Relaxed structures from a DFT study of Si2H6 adsorbed on bare Ge(100), with buckled dimers (p(2×2))

They can include metastable forms and reference structures, such as a clean host or a free molecule. Learned potentials proposed many of the starting structures, and made any amorphous part.

A slab (Ge56H22Si2), relaxed in r2SCAN+rVV10 with the first 32 atoms held:
80
Lattice="11.3135 0 0 0 11.3135 0 0 0 31" pbc="T T F"
H 3.683 0.842 5.007
H 9.322 0.855 5
H 4.815 1.974 5.007
H 10.459 1.992 5
H 0.855 3.665 5
H 6.498 3.683 5.007
H 1.992 4.802 5
H 7.63 4.815 5.007
H 3.665 6.511 5
H 9.34 6.498 5.007
H 4.802 7.649 5
H 10.472 7.63 5.007
H 0.842 9.34 5.007
H 6.511 9.322 5
H 1.974 10.472 5.007
H 7.649 10.459 5
Ge 2.828 0 5.938
Ge 8.485 0 5.938
Ge 0 2.828 5.938
Ge 5.657 2.828 5.938
Ge 2.828 5.657 5.938
Ge 8.485 5.657 5.938
Ge 0 8.485 5.938
Ge 5.657 8.485 5.938
Ge 1.414 1.414 7.353
Ge 7.071 1.414 7.353
Ge 4.243 4.243 7.353
Ge 9.899 4.243 7.353
Ge 1.414 7.071 7.353
Ge 7.071 7.071 7.353
Ge 4.243 9.899 7.353
Ge 9.899 9.899 7.353
Ge 11.303 0.009 8.759
Ge 8.53 2.784 8.759
Ge 2.784 2.875 8.76
Ge 0.01 5.65 8.76
Ge 5.649 5.665 8.761
Ge 2.873 8.441 8.76
Ge 8.441 8.529 8.762
Ge 5.665 11.301 8.758
Ge 4.219 1.431 10.073
Ge 7.094 4.217 10.08
Ge 9.878 7.09 10.083
Ge 1.431 9.875 10.078
Ge 9.921 1.394 10.263
Ge 1.395 4.269 10.263
Ge 4.265 7.052 10.264
Ge 7.048 9.921 10.264
Ge 2.815 0.006 11.46
Ge 5.648 2.822 11.454
Ge 8.477 5.666 11.464
Ge 11.311 8.486 11.472
Ge 8.476 0.008 11.72
Ge 11.306 2.842 11.717
Ge 2.832 5.662 11.725
Ge 5.652 8.49 11.725
Ge 4.23 4.079 13.025
Ge 7.228 7.098 13.043
Ge 4.082 9.888 13.047
Ge 1.565 1.466 13.054
Ge 7.104 1.582 13.06
Ge 9.736 4.217 13.057
Ge 1.448 7.228 13.066
Ge 9.86 9.754 13.057
Ge 4.961 0.712 13.834
Ge 10.618 6.353 13.831
Ge 0.68 10.647 13.834
Ge 6.325 4.99 13.935
Ge 3.278 2.408 14.657
Ge 8.065 3.257 14.7
Ge 8.927 8.035 14.657
Ge 2.369 8.963 14.651
H 3.601 6.177 15.496
H 5.81 9.169 15.601
H 5.904 5.501 15.779
Si 4.747 6.28 16.428
Si 5.505 8.451 16.863
H 4.454 9.176 17.619
H 4.464 5.514 17.668
H 6.731 8.352 17.694

A slab (Ge56H22Si2), relaxed in r2SCAN+rVV10 with the first 32 atoms held:
80
Lattice="11.3135 0 0 0 11.3135 0 0 0 31" pbc="T T F"
H 3.683 0.842 5.007
H 9.322 0.855 5
H 4.815 1.974 5.007
H 10.459 1.992 5
H 0.855 3.665 5
H 6.498 3.683 5.007
H 1.992 4.802 5
H 7.63 4.815 5.007
H 3.665 6.511 5
H 9.34 6.498 5.007
H 4.802 7.649 5
H 10.472 7.63 5.007
H 0.842 9.34 5.007
H 6.511 9.322 5
H 1.974 10.472 5.007
H 7.649 10.459 5
Ge 2.828 0 5.938
Ge 8.485 0 5.938
Ge 0 2.828 5.938
Ge 5.657 2.828 5.938
Ge 2.828 5.657 5.938
Ge 8.485 5.657 5.938
Ge 0 8.485 5.938
Ge 5.657 8.485 5.938
Ge 1.414 1.414 7.353
Ge 7.071 1.414 7.353
Ge 4.243 4.243 7.353
Ge 9.899 4.243 7.353
Ge 1.414 7.071 7.353
Ge 7.071 7.071 7.353
Ge 4.243 9.899 7.353
Ge 9.899 9.899 7.353
Ge 11.306 0.014 8.758
Ge 8.529 2.786 8.763
Ge 2.785 2.871 8.759
Ge 0.008 5.648 8.761
Ge 5.644 5.665 8.758
Ge 2.871 8.443 8.764
Ge 8.44 8.529 8.758
Ge 5.668 11.3 8.759
Ge 4.22 1.429 10.075
Ge 7.083 4.22 10.079
Ge 9.872 7.093 10.078
Ge 1.433 9.886 10.081
Ge 9.926 1.395 10.265
Ge 1.396 4.262 10.263
Ge 4.265 7.047 10.265
Ge 7.053 9.918 10.264
Ge 5.658 2.81 11.462
Ge 8.477 5.648 11.456
Ge 0.006 8.487 11.45
Ge 2.837 11.311 11.473
Ge 0.005 2.831 11.727
Ge 2.832 5.652 11.723
Ge 5.671 8.47 11.722
Ge 8.502 11.302 11.719
Ge 4.236 4.084 13.047
Ge 9.733 4.237 13.021
Ge 1.424 7.235 13.014
Ge 1.575 1.441 13.066
Ge 7.126 1.562 13.053
Ge 7.248 7.104 13.071
Ge 9.877 9.73 13.062
Ge 4.1 9.85 13.058
Ge 5.006 0.659 13.846
Ge 6.376 4.958 13.834
Ge 0.702 10.61 13.833
Ge 10.649 6.326 13.962
H 1.276 4.191 14.407
Ge 3.32 2.358 14.645
Ge 2.377 8.909 14.645
Ge 8.068 3.273 14.656
Ge 8.914 8.072 14.726
H 0.012 5.768 15.682
Si 1.085 4.634 15.802
H 3.927 6.021 15.774
H 0.384 3.594 16.594
Si 2.977 5.572 16.822
H 3.615 4.536 17.671
H 2.573 6.724 17.664

A slab (Ge56H22Si2), relaxed in r2SCAN+rVV10 with the first 32 atoms held:
80
Lattice="11.3135 0 0 0 11.3135 0 0 0 31" pbc="T T F"
H 3.683 0.842 5.007
H 9.322 0.855 5
H 4.815 1.974 5.007
H 10.459 1.992 5
H 0.855 3.665 5
H 6.498 3.683 5.007
H 1.992 4.802 5
H 7.63 4.815 5.007
H 3.665 6.511 5
H 9.34 6.498 5.007
H 4.802 7.649 5
H 10.472 7.63 5.007
H 0.842 9.34 5.007
H 6.511 9.322 5
H 1.974 10.472 5.007
H 7.649 10.459 5
Ge 2.828 0 5.938
Ge 8.485 0 5.938
Ge 0 2.828 5.938
Ge 5.657 2.828 5.938
Ge 2.828 5.657 5.938
Ge 8.485 5.657 5.938
Ge 0 8.485 5.938
Ge 5.657 8.485 5.938
Ge 1.414 1.414 7.353
Ge 7.071 1.414 7.353
Ge 4.243 4.243 7.353
Ge 9.899 4.243 7.353
Ge 1.414 7.071 7.353
Ge 7.071 7.071 7.353
Ge 4.243 9.899 7.353
Ge 9.899 9.899 7.353
Ge 11.305 0.008 8.761
Ge 8.53 2.784 8.76
Ge 2.784 2.873 8.762
Ge 0.008 5.645 8.758
Ge 5.646 5.666 8.759
Ge 2.873 8.441 8.759
Ge 8.441 8.532 8.76
Ge 5.666 11.307 8.76
Ge 4.22 1.433 10.082
Ge 7.087 4.218 10.078
Ge 9.875 7.087 10.074
Ge 1.436 9.873 10.08
Ge 9.922 1.395 10.263
Ge 1.391 4.265 10.263
Ge 4.264 7.051 10.263
Ge 7.052 9.927 10.263
Ge 2.819 0.009 11.463
Ge 5.653 2.829 11.471
Ge 8.47 5.662 11.459
Ge 11.304 8.479 11.455
Ge 8.489 0.005 11.724
Ge 11.309 2.834 11.724
Ge 2.819 5.665 11.719
Ge 5.65 8.499 11.716
Ge 1.572 1.442 13.043
Ge 9.74 4.233 13.045
Ge 9.887 9.737 13.025
Ge 7.105 1.573 13.066
Ge 4.204 4.099 13.056
Ge 7.223 7.125 13.055
Ge 1.448 7.24 13.06
Ge 4.08 9.875 13.056
Ge 4.962 0.698 13.83
Ge 6.338 4.992 13.834
Ge 10.619 6.37 13.833
Ge 0.669 10.648 13.935
Ge 8.027 3.307 14.649
Ge 3.271 2.38 14.655
Ge 8.936 8.066 14.656
Ge 2.409 8.916 14.699
H 9.254 0.514 15.513
H 0.153 3.507 15.586
H 0.247 11.157 15.779
Si 10.407 0.623 16.434
Si 11.166 2.797 16.854
H 10.117 3.527 17.608
H 1.081 2.703 17.681
H 10.137 11.175 17.68

A slab (Ge56H22Si2), relaxed in r2SCAN+rVV10 with the first 32 atoms held:
80
Lattice="11.3135 0 0 0 11.3135 0 0 0 31" pbc="T T F"
H 3.683 0.842 5.007
H 9.322 0.855 5
H 4.815 1.974 5.007
H 10.459 1.992 5
H 0.855 3.665 5
H 6.498 3.683 5.007
H 1.992 4.802 5
H 7.63 4.815 5.007
H 3.665 6.511 5
H 9.34 6.498 5.007
H 4.802 7.649 5
H 10.472 7.63 5.007
H 0.842 9.34 5.007
H 6.511 9.322 5
H 1.974 10.472 5.007
H 7.649 10.459 5
Ge 2.828 0 5.938
Ge 8.485 0 5.938
Ge 0 2.828 5.938
Ge 5.657 2.828 5.938
Ge 2.828 5.657 5.938
Ge 8.485 5.657 5.938
Ge 0 8.485 5.938
Ge 5.657 8.485 5.938
Ge 1.414 1.414 7.353
Ge 7.071 1.414 7.353
Ge 4.243 4.243 7.353
Ge 9.899 4.243 7.353
Ge 1.414 7.071 7.353
Ge 7.071 7.071 7.353
Ge 4.243 9.899 7.353
Ge 9.899 9.899 7.353
Ge 11.299 0.008 8.758
Ge 8.526 2.788 8.759
Ge 2.793 2.864 8.756
Ge 0.005 5.652 8.764
Ge 5.648 5.671 8.758
Ge 2.868 8.444 8.758
Ge 8.44 8.53 8.763
Ge 5.672 11.298 8.761
Ge 4.228 1.429 10.078
Ge 7.092 4.229 10.076
Ge 9.874 7.097 10.093
Ge 1.429 9.88 10.076
Ge 9.908 1.385 10.261
Ge 1.399 4.257 10.251
Ge 4.271 7.062 10.261
Ge 7.053 9.916 10.275
Ge 5.697 2.802 11.439
Ge 2.857 11.273 11.439
Ge 8.488 5.649 11.477
Ge 0.009 8.484 11.477
Ge 8.476 0.009 11.741
Ge 11.306 2.831 11.7
Ge 2.825 5.664 11.7
Ge 5.648 8.493 11.742
Ge 1.51 1.355 12.983
Ge 4.298 4.145 12.986
Ge 7.048 1.558 13.052
Ge 9.754 4.201 13.069
Ge 7.23 7.107 13.071
Ge 1.454 7.215 13.068
Ge 9.859 9.739 13.072
Ge 4.099 9.921 13.052
Ge 10.628 6.341 13.848
Ge 6.425 4.95 13.867
Ge 0.703 10.543 13.866
Ge 5.184 0.472 14.244
Ge 3.411 2.243 14.269
Ge 8.065 3.216 14.665
Ge 8.936 8.032 14.681
Ge 2.44 8.904 14.665
H 1.61 4.018 16.191
Si 2.661 2.985 16.396
Si 5.691 11.293 16.514
H 6.773 10.276 16.573
H 6.141 1.211 17.213
H 2.082 1.852 17.164
H 3.783 3.581 17.164
H 4.486 10.763 17.203
